Relaxed surfaces of PBa2Cl2K (P63/mmc)

Miller indices refer to the conventional cell with roughly a = 4.6 Å, c = 22.6 Å. A slab's termination, or an adsorbate's site, needn't be the most stable one. Unless it was free, the lattice is the bulk crystal's, which may come from another functional.

A (0001) slab (8 Ba, 8 Cl, 4 K and 4 P atoms), relaxed in r2SCAN+rVV10:
24
Lattice="4.5586 0 0 0 7.8958 0 0 0 38.4602" pbc="T T F"
K 0 0.045 8.455
Cl 2.279 6.614 9.7
Cl 0 2.6 9.795
Ba 0 5.208 11.846
Ba 2.279 1.359 11.864
P 0 7.882 13.542
P 2.279 3.951 13.599
Ba 0 2.616 15.296
Ba 2.279 6.587 15.275
Cl 2.279 1.308 17.395
Cl 0 5.261 17.389
K 0 0 19.238
K 2.279 3.948 19.222
Cl 2.279 1.313 21.072
Cl 0 5.256 21.065
Ba 0 2.639 23.185
Ba 2.279 6.564 23.164
P 0 0.003 24.861
P 2.279 3.934 24.918
Ba 2.279 1.26 26.614
Ba 0 5.306 26.596
Cl 2.279 6.548 28.665
Cl 0 2.666 28.76
K 2.279 3.993 30.005

A (10-14) slab (16 Ba, 16 Cl, 8 K and 8 P atoms), relaxed in r2SCAN+rVV10:
48
Lattice="4.5586 0 0 0 27.6199 0 0 0 29.6387" pbc="T T F"
Ba 0 15.035 7.975
Cl 0 12.105 9.029
P 2.279 15.962 9.622
Ba 0 4.549 9.845
P 2.279 2.49 9.883
Ba 0 0.302 9.993
Cl 2.279 6.976 10.112
Cl 2.279 25.163 10.082
K 0 9.228 10.198
K 0 23.073 10.334
Ba 2.279 13.185 11.174
Cl 0 20.191 11.39
Ba 0 16.978 11.692
Cl 2.279 10.05 12.245
Ba 2.279 2.382 13.009
P 0 0.218 13.112
Cl 0 4.897 13.092
P 0 14.078 13.129
K 2.279 20.915 13.297
Ba 2.279 25.687 13.345
K 2.279 7.125 13.362
Cl 0 23.254 13.383
Cl 2.279 17.901 14.157
Ba 0 11.141 14.484
Ba 2.279 14.756 15.154
Cl 0 7.995 15.482
Ba 0 0.209 16.294
Cl 2.279 2.642 16.256
K 0 4.981 16.342
K 0 18.771 16.277
P 2.279 11.818 16.509
Cl 2.279 20.999 16.546
P 2.279 25.679 16.527
Ba 0 23.514 16.63
Cl 0 15.846 17.394
Ba 2.279 8.918 17.947
Cl 2.279 5.705 18.249
Ba 0 12.711 18.465
K 2.279 2.823 19.305
K 2.279 16.668 19.441
Cl 0 18.92 19.527
Cl 0 0.733 19.557
Ba 2.279 25.595 19.645
Ba 2.279 21.347 19.794
P 0 23.407 19.756
P 0 9.934 20.017
Cl 2.279 13.791 20.609
Ba 2.279 10.862 21.664

A (10-10) slab (12 Ba, 12 Cl, 6 K and 6 P atoms), relaxed in r2SCAN+rVV10 with the first 20 atoms held:
36
Lattice="4.5586 0 0 0 22.6602 0 0 0 31.5916" pbc="T T F"
Ba 0 1.716 13.164
Ba 0 9.614 13.164
Cl 0 15.155 13.164
Cl 0 18.835 13.164
Cl 2.279 3.825 14.48
Cl 2.279 7.505 14.48
Ba 2.279 13.046 14.48
Ba 2.279 20.944 14.48
P 0 0 15.796
K 0 5.665 15.796
P 0 11.33 15.796
K 0 16.995 15.796
Ba 2.279 1.716 17.112
Ba 2.279 9.614 17.112
Cl 2.279 15.155 17.112
Cl 2.279 18.835 17.112
Cl 0 3.825 18.428
Cl 0 7.505 18.428
Ba 0 13.046 18.428
Ba 0 20.944 18.428
K 0 16.995 8.604
Cl 2.279 15.127 9.426
Cl 2.279 18.863 9.426
Ba 0 12.977 10.64
Ba 0 21.013 10.64
P 2.279 11.395 11.831
P 2.279 22.595 11.831
K 2.279 16.995 12.054
K 2.279 5.665 19.538
P 2.279 0.065 19.761
P 2.279 11.265 19.761
Ba 0 1.647 20.951
Ba 0 9.683 20.951
Cl 2.279 3.797 22.166
Cl 2.279 7.533 22.166
K 0 5.665 22.987

A (21-30) slab (28 Ba, 28 Cl, 14 K and 14 P atoms), relaxed in r2SCAN+rVV10:
84
Lattice="12.061 0 0 0 22.6602 0 0 0 27.7373" pbc="T T F"
K 0.385 16.995 8.411
Cl 2.689 15.023 8.673
Cl 2.689 18.967 8.673
Ba 5.205 12.883 8.948
Ba 5.205 21.107 8.948
P 7.744 0.041 9.457
P 7.744 11.289 9.457
K 8.101 16.995 9.799
Ba 10.137 1.816 10.034
Ba 10.137 9.514 10.034
Cl 10.563 15.205 10.167
Cl 10.563 18.786 10.167
Ba 0.945 13.111 10.495
Ba 0.945 20.88 10.495
Cl 0.54 3.773 10.772
Cl 0.54 7.557 10.772
P 3.442 11.4 10.856
K 3.582 16.995 10.895
P 3.442 22.59 10.856
K 2.871 5.665 10.983
Cl 6.1 15.11 11.288
Cl 6.1 18.88 11.288
Ba 6.016 1.694 11.39
Ba 6.016 9.636 11.39
Ba 8.632 13.042 11.794
Ba 8.632 20.948 11.794
Cl 8.536 3.734 12.026
Cl 8.536 7.596 12.026
P 11.22 0.015 12.282
P 11.22 11.315 12.282
K 10.958 5.665 12.48
K 11.34 16.995 12.595
Ba 1.746 1.701 12.809
Ba 1.746 9.629 12.809
Cl 1.783 15.11 12.825
Cl 1.783 18.881 12.825
Cl 4.243 3.835 13.268
Cl 4.243 7.495 13.268
Ba 4.33 13.028 13.366
Ba 4.33 20.962 13.366
K 6.799 5.665 13.784
P 6.892 0 13.869
P 6.892 11.33 13.869
K 6.985 16.995 13.953
Ba 9.454 1.698 14.371
Ba 9.454 9.632 14.371
Cl 9.541 15.165 14.47
Cl 9.541 18.825 14.47
Cl 12.001 3.78 14.912
Cl 12.001 7.551 14.912
Ba 12.038 13.032 14.928
Ba 12.038 20.959 14.928
K 2.444 5.665 15.143
K 2.826 16.995 15.257
P 2.564 11.345 15.455
P 2.564 22.645 15.455
Cl 5.248 15.064 15.711
Cl 5.248 18.926 15.711
Ba 5.152 1.712 15.943
Ba 5.152 9.618 15.943
Ba 7.768 13.024 16.348
Ba 7.768 20.966 16.348
Cl 7.684 3.78 16.45
Cl 7.684 7.55 16.45
K 10.202 5.665 16.843
K 10.913 16.995 16.754
P 10.342 0.07 16.881
P 10.342 11.26 16.881
Cl 1.183 15.103 16.965
Cl 1.183 18.887 16.965
Ba 0.778 1.78 17.242
Ba 0.778 9.55 17.242
Cl 3.221 3.875 17.571
Cl 3.221 7.456 17.571
Ba 3.647 13.146 17.703
Ba 3.647 20.845 17.703
K 5.683 5.665 17.938
P 6.04 11.372 18.28
P 6.04 22.619 18.28
Ba 8.579 1.553 18.789
Ba 8.579 9.777 18.789
Cl 11.095 3.693 19.064
Cl 11.095 7.637 19.064
K 1.338 5.665 19.326

A (0001) slab (16 Ba, 16 Cl, 8 K and 8 P atoms), relaxed in r2SCAN+rVV10 with the first 26 atoms held:
48
Lattice="4.5586 0 0 0 7.8958 0 0 0 61.1204" pbc="T T F"
K 0 0 19.23
K 2.279 3.948 19.23
Cl 2.279 1.316 21.07
Cl 0 5.264 21.07
Ba 0 2.632 23.179
Ba 2.279 6.58 23.179
P 0 0 24.895
P 2.279 3.948 24.895
Ba 2.279 1.316 26.611
Ba 0 5.264 26.611
Cl 0 2.632 28.72
Cl 2.279 6.58 28.72
K 0 0 30.56
K 2.279 3.948 30.56
Cl 0 2.632 32.4
Cl 2.279 6.58 32.4
Ba 2.279 1.316 34.509
Ba 0 5.264 34.509
P 0 0 36.225
P 2.279 3.948 36.225
Ba 0 2.632 37.941
Ba 2.279 6.58 37.941
Cl 2.279 1.316 40.05
Cl 0 5.264 40.05
K 0 0 41.89
K 2.279 3.948 41.89
K 0 0.044 8.455
Cl 2.279 6.613 9.7
Cl 0 2.6 9.795
Ba 0 5.208 11.846
Ba 2.279 1.358 11.864
P 0 7.881 13.542
P 2.279 3.951 13.599
Ba 0 2.616 15.296
Ba 2.279 6.587 15.275
Cl 2.279 1.308 17.395
Cl 0 5.261 17.389
Cl 2.279 1.313 43.732
Cl 0 5.256 43.726
Ba 0 2.639 45.845
Ba 2.279 6.563 45.824
P 0 0.003 47.521
P 2.279 3.933 47.578
Ba 2.279 1.26 49.274
Ba 0 5.306 49.256
Cl 2.279 6.548 51.325
Cl 0 2.665 51.42
K 2.279 3.992 52.665
